Relaxed surfaces of Ba2ZnAu3 (P6/mmm)

Miller indices refer to the conventional cell with roughly a = 9.3 Å, c = 4.2 Å. A slab's termination, or an adsorbate's site, needn't be the most stable one. Unless it was free, the lattice is the bulk crystal's, which may come from another functional.

A (20-21) slab with Ba4 beyond the crystal's formula (Au24Ba20Zn8), relaxed in r2SCAN:
52
Lattice="9.4747 0 0 4.7373 11.9522 0 0 0 28.639" pbc="T T F"
Au 2.455 0.68 8.169
Au 7.02 0.68 8.169
Ba 4.737 3.121 8.382
Ba 7.098 9.237 8.37
Ba 11.851 9.237 8.37
Ba 9.475 2.957 8.591
Zn 9.475 11.679 8.814
Au 4.737 11.497 8.962
Au 9.475 9.72 10.557
Au 2.478 3.787 10.798
Au 6.997 3.787 10.798
Zn 4.737 9.645 10.759
Ba 4.737 6.303 11.338
Ba 2.38 0.31 11.402
Ba 7.095 0.31 11.402
Ba 9.475 6.287 11.48
Au 7.021 8.83 11.696
Au 11.928 8.83 11.696
Zn 4.737 2.881 11.789
Au 9.475 2.775 11.932
Au 4.737 1.098 13.729
Au 6.995 6.928 13.826
Au 11.955 6.928 13.826
Zn 9.475 1.018 13.881
Ba 2.369 3.503 14.32
Ba 7.106 3.503 14.32
Ba 4.737 9.479 14.32
Ba 9.475 9.479 14.32
Au 2.257 0.078 14.813
Au 7.217 0.078 14.813
Zn 4.737 5.987 14.758
Au 9.475 5.907 14.91
Au 4.737 4.23 16.707
Zn 9.475 4.125 16.85
Au 7.021 10.127 16.943
Au 11.928 10.127 16.943
Ba 4.737 0.718 17.159
Ba 7.117 6.695 17.237
Ba 11.832 6.695 17.237
Ba 9.475 0.702 17.301
Au 2.26 3.218 17.841
Au 7.215 3.218 17.841
Zn 4.737 9.313 17.88
Au 9.475 9.237 18.082
Au 4.737 7.46 19.677
Zn 9.475 7.278 19.825
Ba 4.737 4.049 20.048
Ba 9.475 3.885 20.257
Ba 7.098 9.72 20.269
Ba 11.851 9.72 20.269
Au 7.192 6.326 20.47
Au 11.757 6.326 20.47

A (20-21) slab with Au2Ba4 beyond the crystal's formula (Au20Ba16Zn6), relaxed in r2SCAN:
42
Lattice="9.4747 0 0 4.7373 11.9522 0 0 0 25.6559" pbc="T T F"
Au 2.449 0.682 8.198
Au 7.017 0.691 8.184
Ba 4.781 3.189 8.341
Ba 7.111 9.092 8.419
Ba 11.846 9.248 8.396
Ba 9.44 3.021 8.575
Au 7.158 5.726 8.929
Zn 9.467 11.71 8.851
Au 4.74 11.491 8.957
Au 9.474 9.748 10.596
Au 2.483 3.812 10.726
Zn 4.741 9.658 10.784
Au 6.983 3.685 10.857
Ba 4.762 6.304 11.329
Ba 2.355 0.286 11.42
Ba 7.116 0.299 11.412
Ba 9.454 6.295 11.452
Zn 4.693 2.806 11.72
Au 11.942 8.817 11.724
Au 7.009 8.834 11.764
Au 9.511 2.76 11.926
Au 4.701 1.086 13.73
Zn 9.519 1.04 13.936
Au 7.007 6.981 13.932
Au 11.94 6.964 13.892
Ba 7.096 3.546 14.244
Ba 2.382 3.56 14.236
Ba 9.495 9.503 14.204
Ba 4.713 9.494 14.327
Au 7.229 0.161 14.799
Au 2.255 0.033 14.93
Zn 4.733 6.14 14.872
Au 9.476 6.05 15.06
Au 4.734 4.307 16.699
Au 11.791 10.072 16.727
Zn 9.482 4.088 16.805
Ba 4.772 0.825 17.081
Ba 11.838 6.706 17.237
Ba 9.431 0.657 17.315
Ba 7.103 6.55 17.26
Au 2.288 3.164 17.458
Au 7.195 3.154 17.472

A (20-21) slab with Au4Ba4 beyond the crystal's formula (Au22Ba16Zn6), relaxed in r2SCAN:
44
Lattice="9.4747 0 0 4.7373 11.9522 0 0 0 25.6559" pbc="T T F"
Au 2.45 0.686 8.183
Au 7.024 0.686 8.183
Ba 4.737 3.226 8.331
Ba 7.11 9.123 8.438
Ba 11.839 9.123 8.438
Ba 9.475 3.072 8.534
Zn 9.475 11.7 8.823
Au 2.325 5.744 8.898
Au 7.15 5.744 8.898
Au 4.737 11.494 8.953
Au 9.475 9.779 10.621
Au 2.489 3.717 10.827
Au 6.985 3.717 10.827
Zn 4.737 9.707 10.821
Ba 4.737 6.324 11.281
Ba 2.364 0.309 11.401
Ba 7.11 0.309 11.401
Ba 9.475 6.318 11.397
Zn 4.737 2.822 11.762
Au 7.008 8.858 11.779
Au 11.941 8.858 11.779
Au 9.475 2.762 11.913
Au 4.737 1.084 13.743
Zn 9.475 1.023 13.894
Au 7.008 6.94 13.877
Au 11.941 6.94 13.877
Ba 2.373 3.537 14.255
Ba 7.102 3.537 14.255
Ba 9.475 9.48 14.259
Ba 4.737 9.474 14.375
Au 2.248 0.129 14.829
Au 7.227 0.129 14.829
Zn 4.737 6.091 14.834
Au 9.475 6.019 15.035
Au 4.737 4.304 16.703
Zn 9.475 4.098 16.833
Au 7.15 10.054 16.758
Au 11.799 10.054 16.758
Ba 4.737 0.774 17.122
Ba 7.11 6.675 17.218
Ba 11.839 6.675 17.218
Ba 9.475 0.62 17.325
Au 2.287 3.16 17.473
Au 7.188 3.16 17.473

A (20-21) slab with Au6Ba4 beyond the crystal's formula (Au24Ba16Zn6), relaxed in r2SCAN:
46
Lattice="9.4747 0 0 4.7373 11.9522 0 0 0 25.7437" pbc="T T F"
Au 4.737 9.964 8.098
Au 2.453 3.88 8.23
Au 7.022 3.88 8.23
Ba 4.737 6.442 8.346
Ba 2.333 0.311 8.419
Ba 7.141 0.311 8.419
Ba 9.475 6.288 8.572
Zn 4.737 2.923 8.854
Au 7.24 8.871 8.923
Au 11.709 8.871 8.923
Au 9.475 2.747 9.016
Au 4.737 1.003 10.647
Zn 9.475 0.941 10.883
Au 7.003 6.856 10.897
Au 11.946 6.856 10.897
Ba 4.737 9.495 11.318
Ba 2.371 3.467 11.442
Ba 7.104 3.467 11.442
Ba 9.475 9.46 11.447
Au 2.271 0.055 11.799
Au 7.204 0.055 11.799
Zn 4.737 5.989 11.805
Au 9.475 5.905 11.965
Au 4.737 4.26 13.779
Zn 9.475 4.176 13.939
Au 7.008 10.11 13.945
Au 11.941 10.11 13.945
Ba 4.737 0.705 14.297
Ba 7.108 6.698 14.302
Ba 11.841 6.698 14.302
Ba 9.475 0.669 14.425
Au 2.266 3.309 14.847
Au 7.209 3.309 14.847
Zn 4.737 9.224 14.861
Au 9.475 9.162 15.097
Au 4.737 7.418 16.727
Au 2.503 1.294 16.821
Au 6.972 1.294 16.821
Zn 9.475 7.242 16.89
Ba 4.737 3.876 17.171
Ba 7.071 9.854 17.325
Ba 11.879 9.854 17.325
Ba 9.475 3.723 17.397
Au 7.19 6.285 17.514
Au 11.759 6.285 17.514
Au 9.475 0.201 17.646

A (20-21) slab with AuBa2Zn3 beyond the crystal's formula (Au22Ba16Zn10), relaxed in r2SCAN:
48
Lattice="9.4747 0 0 4.7373 11.9522 0 0 0 25.9193" pbc="T T F"
Zn 9.475 9.726 8.208
Au 2.455 3.907 8.343
Au 7.02 3.907 8.343
Zn 4.737 9.889 8.311
Ba 2.403 0.405 8.43
Ba 7.071 0.405 8.43
Ba 4.737 6.386 8.382
Ba 9.475 6.229 8.649
Au 7.108 8.995 8.946
Au 11.841 8.995 8.946
Au 9.475 2.742 9.093
Zn 4.737 2.995 9.051
Au 4.737 0.994 10.745
Zn 9.475 0.775 10.789
Au 6.987 6.864 10.902
Au 11.962 6.864 10.902
Ba 2.328 3.456 11.561
Ba 7.147 3.456 11.561
Ba 4.737 9.421 11.576
Ba 9.475 9.446 11.619
Au 2.272 0.018 11.839
Au 7.203 0.018 11.839
Zn 4.737 5.899 11.809
Au 9.475 5.93 12.085
Au 4.737 4.235 13.835
Zn 9.475 4.266 14.11
Au 7.009 10.147 14.08
Au 11.94 10.147 14.08
Ba 4.737 0.719 14.3
Ba 9.475 0.744 14.344
Ba 7.065 6.709 14.358
Ba 11.884 6.709 14.358
Au 2.25 3.301 15.018
Au 7.225 3.301 15.018
Zn 4.737 9.39 15.13
Au 9.475 9.171 15.174
Au 4.737 7.423 16.826
Zn 9.475 7.17 16.868
Au 2.371 1.17 16.973
Au 7.104 1.17 16.973
Ba 4.737 3.936 17.27
Ba 9.475 3.778 17.538
Ba 7.141 9.76 17.489
Ba 11.809 9.76 17.489
Zn 9.475 0.275 17.608
Au 7.192 6.258 17.576
Au 11.757 6.258 17.576
Zn 4.737 0.439 17.711

A (20-21) slab with Au6Ba4 beyond the crystal's formula (Au24Ba16Zn6), relaxed in r2SCAN:
46
Lattice="9.4747 0 0 4.7373 11.9522 0 0 0 25.9193" pbc="T T F"
Au 9.475 9.96 8.177
Au 2.442 3.883 8.341
Au 7.033 3.883 8.341
Ba 4.737 6.44 8.423
Ba 2.428 0.33 8.519
Ba 7.047 0.33 8.519
Ba 9.475 6.302 8.643
Au 7.033 8.868 8.997
Au 11.916 8.868 8.997
Au 9.475 2.709 9.081
Zn 4.737 3.012 9.052
Au 4.737 1.053 10.819
Zn 9.475 0.891 10.916
Au 6.963 6.845 10.956
Au 11.986 6.845 10.956
Ba 4.737 9.455 11.43
Ba 9.475 9.505 11.482
Ba 2.334 3.464 11.555
Ba 7.141 3.464 11.555
Zn 4.737 5.897 11.839
Au 2.271 0.055 11.893
Au 7.203 0.055 11.893
Au 9.475 5.954 12.064
Au 4.737 4.211 13.855
Au 7.009 10.11 14.026
Au 11.941 10.11 14.026
Zn 9.475 4.267 14.08
Ba 4.737 0.66 14.437
Ba 7.071 6.701 14.364
Ba 11.878 6.701 14.364
Ba 9.475 0.71 14.49
Au 2.225 3.32 14.963
Au 7.249 3.32 14.963
Zn 4.737 9.274 15.003
Au 9.475 9.112 15.1
Au 4.737 7.455 16.839
Au 2.296 1.297 16.922
Au 7.179 1.297 16.922
Zn 9.475 7.153 16.867
Ba 4.737 3.863 17.277
Ba 7.165 9.835 17.401
Ba 11.784 9.835 17.401
Ba 9.475 3.725 17.497
Au 7.179 6.282 17.578
Au 11.77 6.282 17.578
Au 4.737 0.205 17.742

A (20-21) slab with Au8Ba4 beyond the crystal's formula (Au26Ba16Zn6), relaxed in r2SCAN:
48
Lattice="9.4747 0 0 4.7373 11.9522 0 0 0 25.9193" pbc="T T F"
Au 9.475 10.027 8.176
Au 4.737 10.067 8.222
Au 2.452 3.916 8.351
Au 7.023 3.916 8.351
Ba 4.737 6.461 8.388
Ba 2.387 0.352 8.45
Ba 7.087 0.352 8.45
Ba 9.475 6.317 8.628
Zn 4.737 3.014 9.049
Au 7.123 8.808 8.97
Au 11.826 8.808 8.97
Au 9.475 2.769 9.121
Au 4.737 1.052 10.806
Zn 9.475 0.91 10.931
Au 6.976 6.833 10.958
Au 11.973 6.833 10.958
Ba 4.737 9.473 11.429
Ba 9.475 9.494 11.488
Ba 2.346 3.462 11.569
Ba 7.128 3.462 11.569
Au 2.271 0.049 11.882
Au 7.204 0.049 11.882
Zn 4.737 5.923 11.856
Au 9.475 5.929 12.058
Au 4.737 4.236 13.862
Au 7.008 10.116 14.037
Au 11.941 10.116 14.037
Zn 9.475 4.242 14.063
Ba 4.737 0.671 14.431
Ba 7.083 6.703 14.351
Ba 11.866 6.703 14.351
Ba 9.475 0.692 14.49
Au 2.239 3.332 14.961
Au 7.236 3.332 14.961
Zn 4.737 9.255 14.988
Au 9.475 9.113 15.114
Au 4.737 7.396 16.798
Au 2.385 1.357 16.949
Au 7.089 1.357 16.949
Zn 9.475 7.151 16.87
Ba 4.737 3.848 17.291
Ba 9.475 3.704 17.531
Ba 7.124 9.812 17.469
Ba 11.825 9.812 17.469
Au 7.189 6.249 17.568
Au 11.76 6.249 17.568
Au 4.737 0.138 17.743
Au 9.475 0.098 17.698

A (20-21) slab with AuBa2Zn beyond the crystal's formula (Au22Ba16Zn8), relaxed in r2SCAN:
46
Lattice="9.4747 0 0 4.7373 11.9522 0 0 0 25.7437" pbc="T T F"
Zn 4.737 9.952 8.108
Au 2.447 3.884 8.251
Au 7.028 3.884 8.251
Ba 4.737 6.367 8.322
Ba 2.393 0.367 8.4
Ba 7.081 0.367 8.4
Ba 9.475 6.287 8.564
Au 6.988 8.938 8.94
Au 11.961 8.938 8.94
Au 9.475 2.729 8.997
Zn 4.737 2.982 8.958
Zn 9.475 0.798 10.735
Au 4.737 1.004 10.673
Au 7.013 6.834 10.854
Au 11.936 6.834 10.854
Ba 4.737 9.433 11.448
Ba 2.32 3.444 11.465
Ba 7.155 3.444 11.465
Ba 9.475 9.459 11.456
Zn 4.737 5.876 11.714
Au 2.269 0.024 11.769
Au 7.206 0.024 11.769
Au 9.475 5.927 11.985
Au 4.737 4.238 13.759
Zn 9.475 4.289 14.03
Au 7.006 10.141 13.975
Au 11.943 10.141 13.975
Ba 4.737 0.706 14.288
Ba 9.475 0.732 14.295
Ba 7.057 6.721 14.279
Ba 11.892 6.721 14.279
Au 2.276 3.331 14.89
Au 7.199 3.331 14.89
Zn 4.737 9.367 15.008
Au 9.475 9.161 15.071
Au 4.737 7.436 16.747
Au 2.251 1.227 16.804
Au 7.224 1.227 16.804
Zn 9.475 7.182 16.786
Ba 4.737 3.878 17.179
Ba 7.131 9.798 17.344
Ba 11.819 9.798 17.344
Ba 9.475 3.798 17.422
Au 7.184 6.281 17.492
Au 11.765 6.281 17.492
Zn 9.475 0.212 17.636

A (20-21) slab with Au6Ba8 beyond the crystal's formula (Au24Ba20Zn6), relaxed in r2SCAN:
50
Lattice="9.4747 0 0 4.7373 11.9522 0 0 0 27.7325" pbc="T T F"
Ba 4.737 3.632 7.946
Ba 7.096 9.062 8.055
Ba 11.853 9.062 8.055
Ba 9.475 3.174 8.156
Au 7.19 5.786 8.502
Au 11.759 5.786 8.502
Au 4.737 11.546 8.557
Au 9.475 9.76 10.214
Au 2.488 3.68 10.369
Au 6.987 3.68 10.369
Zn 4.737 9.776 10.407
Ba 2.417 0.313 10.866
Ba 7.057 0.313 10.866
Ba 4.737 6.349 10.909
Ba 9.475 6.321 10.997
Zn 4.737 2.856 11.335
Au 7.002 8.864 11.334
Au 11.947 8.864 11.334
Au 9.475 2.747 11.462
Au 4.737 1.067 13.228
Zn 9.475 0.932 13.323
Au 7.007 6.935 13.445
Au 11.943 6.935 13.445
Ba 2.369 3.503 13.866
Ba 7.106 3.503 13.866
Ba 4.737 9.479 13.866
Ba 9.475 9.479 13.866
Au 2.269 0.07 14.288
Au 7.205 0.07 14.288
Zn 4.737 6.073 14.409
Au 9.475 5.939 14.504
Au 4.737 4.259 16.27
Zn 9.475 4.15 16.397
Au 7.002 10.093 16.398
Au 11.947 10.093 16.398
Ba 4.737 0.684 16.735
Ba 9.475 0.657 16.823
Ba 7.155 6.693 16.866
Ba 11.795 6.693 16.866
Zn 4.737 9.181 17.325
Au 2.25 3.325 17.364
Au 7.225 3.325 17.364
Au 9.475 9.197 17.519
Au 2.453 1.219 19.231
Au 7.022 1.219 19.231
Au 4.737 7.411 19.176
Ba 4.737 3.832 19.576
Ba 7.096 9.895 19.677
Ba 11.853 9.895 19.677
Ba 9.475 3.373 19.786

A (20-21) slab with Ba8 beyond the crystal's formula (Au18Ba20Zn6), relaxed in r2SCAN:
44
Lattice="9.4747 0 0 4.7373 11.9522 0 0 0 30.7156" pbc="T T F"
Ba 4.737 0.203 8.037
Ba 9.475 0.169 8.209
Au 2.487 0.667 10.304
Au 6.988 0.667 10.304
Ba 4.737 3.225 10.922
Ba 7.128 9.185 10.925
Ba 11.821 9.185 10.925
Ba 9.475 3.01 11.167
Zn 9.475 11.697 11.304
Au 4.737 11.478 11.381
Au 9.475 9.792 13.145
Zn 4.737 9.699 13.287
Au 2.477 3.826 13.382
Au 6.997 3.826 13.382
Ba 2.368 0.333 13.831
Ba 7.106 0.333 13.831
Ba 4.737 6.314 13.97
Ba 9.475 6.281 14.097
Au 7.006 8.812 14.24
Au 11.943 8.812 14.24
Zn 4.737 2.846 14.281
Au 9.475 2.769 14.496
Au 4.737 1.077 16.219
Zn 9.475 1 16.434
Au 7.006 6.986 16.476
Au 11.943 6.986 16.476
Ba 9.475 9.517 16.619
Ba 4.737 9.484 16.745
Ba 2.369 3.513 16.885
Ba 7.106 3.513 16.885
Au 2.26 0.02 17.333
Au 7.215 0.02 17.333
Zn 4.737 6.099 17.429
Au 9.475 6.006 17.571
Au 4.737 4.32 19.335
Zn 9.475 4.1 19.411
Ba 4.737 0.835 19.549
Ba 9.475 0.62 19.793
Ba 7.128 6.613 19.791
Ba 11.821 6.613 19.791
Au 2.251 3.179 20.412
Au 7.224 3.179 20.412
Ba 4.737 3.677 22.507
Ba 9.475 3.643 22.679

A (20-21) slab with Au12Ba12 beyond the crystal's formula (Au24Ba20Zn4), relaxed in r2SCAN:
48
Lattice="9.4747 0 0 4.7373 11.9522 0 0 0 28.9024" pbc="T T F"
Au 9.475 9.984 8.246
Ba 4.737 6.687 8.52
Ba 2.424 0.201 8.632
Ba 7.051 0.201 8.632
Ba 9.475 6.579 8.669
Au 7.013 8.925 9.09
Au 11.936 8.925 9.09
Au 4.737 1.095 10.761
Au 6.976 6.775 10.927
Au 11.973 6.775 10.927
Ba 2.4 3.457 11.527
Ba 7.074 3.457 11.527
Ba 4.737 9.565 11.482
Ba 9.475 9.504 11.561
Au 2.336 0.065 11.942
Au 7.139 0.065 11.942
Zn 4.737 6.015 11.927
Au 9.475 5.862 11.986
Au 4.737 4.213 13.818
Zn 9.475 4.148 13.948
Au 6.984 10.099 14.034
Au 11.965 10.099 14.034
Ba 4.737 0.686 14.451
Ba 9.475 0.686 14.451
Ba 7.106 6.662 14.451
Ba 11.843 6.662 14.451
Au 2.247 3.226 14.869
Au 7.228 3.226 14.869
Zn 4.737 9.177 14.954
Au 9.475 9.112 15.085
Au 4.737 7.463 16.916
Au 2.336 1.307 16.961
Au 7.139 1.307 16.961
Zn 9.475 7.309 16.976
Ba 4.737 3.821 17.342
Ba 9.475 3.759 17.421
Ba 7.138 9.867 17.375
Ba 11.812 9.867 17.375
Au 7.236 6.549 17.976
Au 11.714 6.549 17.976
Au 4.737 0.278 18.141
Au 2.276 4.399 19.812
Au 7.199 4.399 19.812
Ba 4.737 6.746 20.234
Ba 2.424 1.172 20.27
Ba 7.051 1.172 20.27
Ba 9.475 6.637 20.382
Au 4.737 3.34 20.656

A (20-21) slab with Au14Ba12 beyond the crystal's formula (Au26Ba20Zn4), relaxed in r2SCAN:
50
Lattice="9.4747 0 0 4.7373 11.9522 0 0 0 28.9024" pbc="T T F"
Au 9.475 9.997 8.25
Ba 4.737 6.737 8.532
Ba 2.374 0.276 8.672
Ba 7.101 0.276 8.672
Ba 9.475 6.394 8.726
Au 9.475 2.77 9.116
Au 7.037 8.939 9.101
Au 11.912 8.939 9.101
Au 4.737 1.099 10.787
Au 6.971 6.794 10.947
Au 11.978 6.794 10.947
Ba 2.35 3.441 11.463
Ba 7.124 3.441 11.463
Ba 9.475 9.505 11.533
Ba 4.737 9.559 11.495
Zn 4.737 5.992 11.921
Au 2.345 0.05 11.969
Au 7.129 0.05 11.969
Au 9.475 5.914 12.038
Au 4.737 4.202 13.809
Zn 9.475 4.151 13.945
Au 6.982 10.096 14.064
Au 11.967 10.096 14.064
Ba 4.737 0.686 14.451
Ba 9.475 0.686 14.451
Ba 7.106 6.662 14.451
Ba 11.843 6.662 14.451
Au 2.245 3.228 14.838
Au 7.23 3.228 14.838
Zn 4.737 9.173 14.957
Au 9.475 9.122 15.093
Au 2.345 1.322 16.934
Au 7.129 1.322 16.934
Au 4.737 7.411 16.865
Zn 9.475 7.333 16.981
Ba 4.737 3.82 17.369
Ba 9.475 3.765 17.408
Ba 7.088 9.884 17.44
Ba 11.862 9.884 17.44
Au 7.241 6.531 17.955
Au 11.709 6.531 17.955
Au 4.737 0.273 18.115
Au 2.3 4.385 19.801
Au 7.175 4.385 19.801
Au 4.737 10.555 19.787
Ba 2.374 1.096 20.231
Ba 7.101 1.096 20.231
Ba 4.737 6.931 20.177
Ba 9.475 6.588 20.371
Au 4.737 3.328 20.653

A (20-21) slab with Au16Ba12 beyond the crystal's formula (Au28Ba20Zn4), relaxed in r2SCAN:
52
Lattice="9.4747 0 0 4.7373 11.9522 0 0 0 28.9024" pbc="T T F"
Au 7.085 4.029 8.226
Au 9.495 10.045 8.245
Ba 4.855 6.567 8.549
Ba 7.055 0.424 8.626
Ba 2.357 0.29 8.702
Ba 9.411 6.366 8.692
Au 11.934 8.923 9.042
Au 9.517 2.789 9.053
Au 7.063 8.924 9.082
Au 4.729 1.09 10.835
Au 11.992 6.812 10.925
Au 6.981 6.885 11.058
Ba 7.114 3.478 11.434
Ba 2.339 3.444 11.48
Ba 9.511 9.513 11.505
Ba 4.726 9.557 11.457
Au 7.147 0.074 11.947
Au 2.336 0.036 11.987
Au 9.493 5.922 12.038
Zn 4.726 6.014 11.957
Au 4.731 4.207 13.834
Zn 9.472 4.172 13.973
Au 11.975 10.101 14.044
Au 6.984 10.063 14.051
Ba 4.737 0.686 14.451
Ba 9.475 0.686 14.451
Ba 7.106 6.662 14.451
Ba 11.843 6.662 14.451
Au 2.237 3.223 14.859
Au 7.228 3.262 14.852
Zn 4.74 9.153 14.929
Au 9.481 9.118 15.068
Au 7.139 1.336 16.915
Zn 9.486 7.311 16.945
Au 4.719 7.402 16.864
Au 2.327 1.298 16.955
Ba 4.701 3.812 17.397
Ba 9.486 3.768 17.446
Ba 11.873 9.88 17.422
Ba 7.098 9.846 17.468
Au 7.231 6.439 17.845
Au 11.695 6.513 17.977
Au 4.746 0.282 18.068
Au 7.149 4.4 19.82
Au 4.695 10.536 19.849
Au 2.278 4.401 19.861
Ba 7.118 1.082 20.201
Ba 4.801 6.959 20.21
Ba 2.42 0.949 20.277
Ba 9.357 6.757 20.354
Au 4.717 3.279 20.657
Au 7.127 9.295 20.677

A (20-21) slab with Au18Ba12 beyond the crystal's formula (Au24Ba16Zn2), relaxed in r2SCAN:
42
Lattice="9.4747 0 0 4.7373 11.9522 0 0 0 25.9193" pbc="T T F"
Au 2.412 4.033 8.242
Au 7.062 4.033 8.242
Au 9.475 10.081 8.254
Ba 4.737 6.435 8.535
Ba 2.407 0.427 8.638
Ba 7.068 0.427 8.638
Ba 9.475 6.314 8.659
Au 9.475 2.751 9.039
Au 7.04 8.936 9.086
Au 11.909 8.936 9.086
Au 4.737 1.087 10.841
Au 6.962 6.897 11.048
Au 11.987 6.897 11.048
Ba 2.362 3.485 11.451
Ba 7.113 3.485 11.451
Ba 4.737 9.526 11.508
Ba 9.475 9.513 11.494
Au 2.284 0.069 11.912
Au 7.191 0.069 11.912
Au 9.475 5.944 12.037
Zn 4.737 5.999 11.975
Au 4.737 4.221 13.882
Zn 9.475 4.166 13.944
Au 7.021 10.095 14.008
Au 11.928 10.095 14.008
Ba 9.475 0.639 14.412
Ba 4.737 0.652 14.425
Ba 7.099 6.68 14.469
Ba 11.85 6.68 14.469
Au 2.225 3.268 14.871
Au 7.25 3.268 14.871
Au 9.475 9.078 15.078
Au 2.303 1.229 16.833
Au 7.172 1.229 16.833
Au 4.737 7.414 16.881
Ba 4.737 3.851 17.26
Ba 7.144 9.738 17.281
Ba 11.805 9.738 17.281
Ba 9.475 3.73 17.385
Au 4.737 0.084 17.666
Au 7.15 6.132 17.677
Au 11.8 6.132 17.677
